Relaxed structures: P4/mmm MnPt(001) on Fm-3m Rb2Se(111)

5 cells of MnPt(001) on 3 of Rb2Se(111), with [010] along [10-1]; the film is strained by +3.9% and +0.0% in the plane and −2.2% along its normal. The learned potential PET-MAD placed the film on the substrate, for up to three pairs of terminations. DFT then relaxed up to 6 Å on each side of the interface, with the rest of the substrate held and the rest of the film rigid, and the same atoms of each slab alone.

The strained slab of P4/mmm MnPt(001) alone (40 Mn and 40 Pt atoms), relaxed in r2SCAN+rVV10:
80
Lattice="5.6517 0 0 -2.8258 14.6835 0 0 0 25.6" pbc="T T F"
Pt 1.418 2.605 6.65
Pt 4.244 2.605 6.65
Pt 1.418 5.541 6.65
Pt 4.244 5.541 6.65
Pt -1.408 8.478 6.65
Pt 1.418 8.478 6.65
Pt -1.408 11.415 6.65
Pt 1.418 11.415 6.65
Pt -1.408 14.351 6.65
Pt 1.418 14.351 6.65
Mn 0.005 1.136 8.29
Mn 2.831 1.136 8.29
Mn 0.005 4.073 8.29
Mn 2.831 4.073 8.29
Mn 0.005 7.01 8.29
Mn 2.831 7.01 8.29
Mn 0.005 9.946 8.29
Mn 2.831 9.946 8.29
Mn 0.005 12.883 8.29
Mn 2.831 12.883 8.29
Pt 1.418 2.605 10.148
Pt 4.244 2.605 10.148
Pt 1.418 5.541 10.148
Pt 4.244 5.541 10.148
Pt -1.408 8.478 10.148
Pt 1.418 8.478 10.148
Pt -1.408 11.415 10.148
Pt 1.418 11.415 10.148
Pt -1.408 14.351 10.148
Pt 1.418 14.351 10.148
Mn 0.005 1.136 11.908
Mn 2.831 1.136 11.908
Mn 0.005 4.073 11.908
Mn 2.831 4.073 11.908
Mn 0.005 7.01 11.908
Mn 2.831 7.01 11.908
Mn 0.005 9.947 11.908
Mn 2.831 9.947 11.908
Mn 0.005 12.883 11.908
Mn 2.831 12.883 11.908
Pt 1.418 2.605 13.692
Pt 4.244 2.605 13.692
Pt 1.418 5.542 13.692
Pt 4.244 5.542 13.692
Pt -1.408 8.478 13.692
Pt 1.418 8.478 13.692
Pt -1.408 11.415 13.692
Pt 1.418 11.415 13.692
Pt -1.408 14.352 13.692
Pt 1.418 14.352 13.692
Mn 0.005 1.136 15.477
Mn 2.831 1.136 15.477
Mn 0.005 4.073 15.477
Mn 2.831 4.073 15.477
Mn 0.005 7.01 15.477
Mn 2.831 7.01 15.477
Mn 0.005 9.947 15.477
Mn 2.831 9.947 15.477
Mn 0.005 12.883 15.477
Mn 2.831 12.883 15.477
Pt 1.418 2.605 17.262
Pt 4.244 2.605 17.262
Pt 1.418 5.542 17.262
Pt 4.244 5.542 17.262
Pt -1.408 8.478 17.262
Pt 1.418 8.478 17.262
Pt -1.408 11.415 17.262
Pt 1.418 11.415 17.262
Pt -1.408 14.352 17.262
Pt 1.418 14.352 17.262
Mn 0.005 1.136 19.047
Mn 2.831 1.136 19.047
Mn 0.005 4.073 19.047
Mn 2.831 4.073 19.047
Mn 0.005 7.01 19.047
Mn 2.831 7.01 19.047
Mn 0.005 9.947 19.047
Mn 2.831 9.947 19.047
Mn 0.005 12.883 19.047
Mn 2.831 12.883 19.047

The interface (40 Mn, 40 Pt, 24 Rb and 12 Se atoms), relaxed in r2SCAN+rVV10:
116
Lattice="5.6517 0 0 -2.8258 14.6835 0 0 0 46.08" pbc="T T F"
Rb -0.002 3.27 7.099
Rb 2.823 8.164 7.099
Rb -0.003 13.059 7.099
Se -0.002 0.01 8.271
Se 2.823 4.905 8.271
Se -0.002 9.799 8.271
Rb 2.827 1.638 9.478
Rb 0.001 6.532 9.478
Rb 2.827 11.427 9.478
Rb 0 0 11.774
Rb 2.826 4.894 11.774
Rb 0 9.789 11.774
Se 2.826 1.631 12.927
Se 0 6.526 12.927
Se 2.826 11.421 12.927
Rb 0 3.263 14.081
Rb 2.826 8.158 14.081
Rb 0 13.052 14.081
Rb 2.826 1.631 16.388
Rb 0 6.526 16.388
Rb 2.826 11.421 16.388
Se 0 3.263 17.542
Se 2.826 8.158 17.542
Se 0 13.052 17.542
Rb 0 0 18.696
Rb 2.826 4.894 18.696
Rb 0 9.789 18.696
Rb 0.033 3.251 21.02
Rb 0.016 13.023 21.004
Rb 2.818 8.165 21.053
Se 2.847 4.873 22.149
Se -2.814 14.664 22.116
Se -0.008 9.787 22.172
Rb 2.844 1.592 23.16
Rb 0.023 6.476 23.155
Rb 2.824 11.436 23.167
Mn -0.21 1.857 26.441
Mn 2.619 4.755 26.385
Mn 2.616 7.739 26.426
Mn -0.207 10.637 26.412
Mn -0.21 13.607 26.422
Mn 2.614 13.58 26.424
Mn 2.615 1.808 26.535
Mn -0.21 4.757 26.467
Mn -0.211 7.691 26.492
Mn 2.615 10.611 26.522
Pt -1.616 12.118 28.147
Pt 1.192 0.353 28.174
Pt 4.039 0.353 28.176
Pt 1.204 3.307 28.173
Pt 4.027 3.309 28.175
Pt 1.215 6.228 28.153
Pt 4.018 6.228 28.155
Pt -1.616 9.168 28.18
Pt 1.195 9.169 28.182
Pt 1.196 12.117 28.151
Mn -0.21 1.835 29.991
Mn 2.615 1.826 29.989
Mn -0.21 4.774 29.988
Mn 2.615 4.77 29.994
Mn -0.21 7.689 29.99
Mn 2.616 7.702 29.989
Mn -0.211 10.65 29.99
Mn 2.616 10.647 29.985
Mn -0.211 13.576 29.988
Mn 2.616 13.566 29.992
Pt 1.202 0.362 31.762
Pt 4.028 0.362 31.762
Pt 1.202 3.298 31.762
Pt 4.028 3.298 31.762
Pt 1.202 6.235 31.762
Pt 4.028 6.235 31.762
Pt -1.624 9.172 31.762
Pt 1.202 9.172 31.762
Pt -1.624 12.108 31.762
Pt 1.202 12.108 31.762
Mn -0.211 1.83 33.547
Mn 2.615 1.83 33.547
Mn -0.211 4.767 33.547
Mn 2.615 4.767 33.547
Mn -0.211 7.703 33.547
Mn 2.615 7.703 33.547
Mn -0.211 10.64 33.547
Mn 2.615 10.64 33.547
Mn -0.211 13.577 33.547
Mn 2.615 13.577 33.547
Pt 1.202 0.362 35.332
Pt 4.028 0.362 35.332
Pt 1.202 3.298 35.332
Pt 4.028 3.298 35.332
Pt 1.202 6.235 35.332
Pt 4.028 6.235 35.332
Pt -1.624 9.172 35.332
Pt 1.202 9.172 35.332
Pt -1.624 12.108 35.332
Pt 1.202 12.108 35.332
Mn -0.211 1.83 37.117
Mn 2.615 1.83 37.117
Mn -0.211 4.767 37.117
Mn 2.615 4.767 37.117
Mn -0.211 7.703 37.117
Mn 2.615 7.703 37.117
Mn -0.211 10.64 37.117
Mn 2.615 10.64 37.117
Mn -0.211 13.577 37.117
Mn 2.615 13.577 37.117
Pt 1.202 0.362 38.901
Pt 4.028 0.362 38.901
Pt 1.202 3.298 38.901
Pt 4.028 3.298 38.901
Pt 1.202 6.235 38.901
Pt 4.028 6.235 38.901
Pt -1.624 9.172 38.901
Pt 1.202 9.172 38.901
Pt -1.624 12.108 38.901
Pt 1.202 12.108 38.901

The strained slab of P4/mmm MnPt(001) alone (40 Mn and 40 Pt atoms), relaxed in r2SCAN+rVV10:
80
Lattice="5.6517 0 0 -2.8258 14.6835 0 0 0 25.6" pbc="T T F"
Mn -0.222 1.826 6.591
Mn 2.604 1.826 6.591
Mn -0.222 4.763 6.591
Mn 2.604 4.763 6.591
Mn -0.222 7.699 6.591
Mn 2.604 7.699 6.591
Mn -0.222 10.636 6.591
Mn 2.604 10.636 6.591
Mn -0.222 13.573 6.591
Mn 2.604 13.573 6.591
Pt 1.191 0.358 8.308
Pt 4.017 0.358 8.308
Pt 1.191 3.295 8.308
Pt 4.017 3.295 8.308
Pt 1.191 6.231 8.308
Pt 4.017 6.231 8.308
Pt -1.635 9.168 8.308
Pt 1.191 9.168 8.308
Pt -1.635 12.105 8.308
Pt 1.191 12.105 8.308
Mn -0.222 1.826 10.131
Mn 2.604 1.826 10.131
Mn -0.222 4.763 10.131
Mn 2.604 4.763 10.131
Mn -0.222 7.7 10.131
Mn 2.604 7.7 10.131
Mn -0.222 10.636 10.131
Mn 2.604 10.636 10.131
Mn -0.222 13.573 10.131
Mn 2.604 13.573 10.131
Pt 1.191 0.358 11.908
Pt 4.017 0.358 11.908
Pt 1.191 3.295 11.908
Pt 4.017 3.295 11.908
Pt 1.191 6.231 11.908
Pt 4.017 6.231 11.908
Pt -1.635 9.168 11.908
Pt 1.191 9.168 11.908
Pt -1.635 12.105 11.908
Pt 1.191 12.105 11.908
Mn -0.222 1.826 13.692
Mn 2.604 1.826 13.692
Mn -0.222 4.763 13.692
Mn 2.604 4.763 13.692
Mn -0.222 7.7 13.692
Mn 2.604 7.7 13.692
Mn -0.222 10.636 13.692
Mn 2.604 10.636 13.692
Mn -0.222 13.573 13.692
Mn 2.604 13.573 13.692
Pt 1.191 0.358 15.477
Pt 4.017 0.358 15.477
Pt 1.191 3.295 15.477
Pt 4.017 3.295 15.477
Pt 1.191 6.231 15.477
Pt 4.017 6.231 15.477
Pt -1.635 9.168 15.477
Pt 1.191 9.168 15.477
Pt -1.635 12.105 15.477
Pt 1.191 12.105 15.477
Mn -0.222 1.826 17.262
Mn 2.604 1.826 17.262
Mn -0.222 4.763 17.262
Mn 2.604 4.763 17.262
Mn -0.222 7.7 17.262
Mn 2.604 7.7 17.262
Mn -0.222 10.636 17.262
Mn 2.604 10.636 17.262
Mn -0.222 13.573 17.262
Mn 2.604 13.573 17.262
Pt 1.191 0.358 19.047
Pt 4.017 0.358 19.047
Pt 1.191 3.295 19.047
Pt 4.017 3.295 19.047
Pt 1.191 6.231 19.047
Pt 4.017 6.231 19.047
Pt -1.635 9.168 19.047
Pt 1.191 9.168 19.047
Pt -1.635 12.105 19.047
Pt 1.191 12.105 19.047
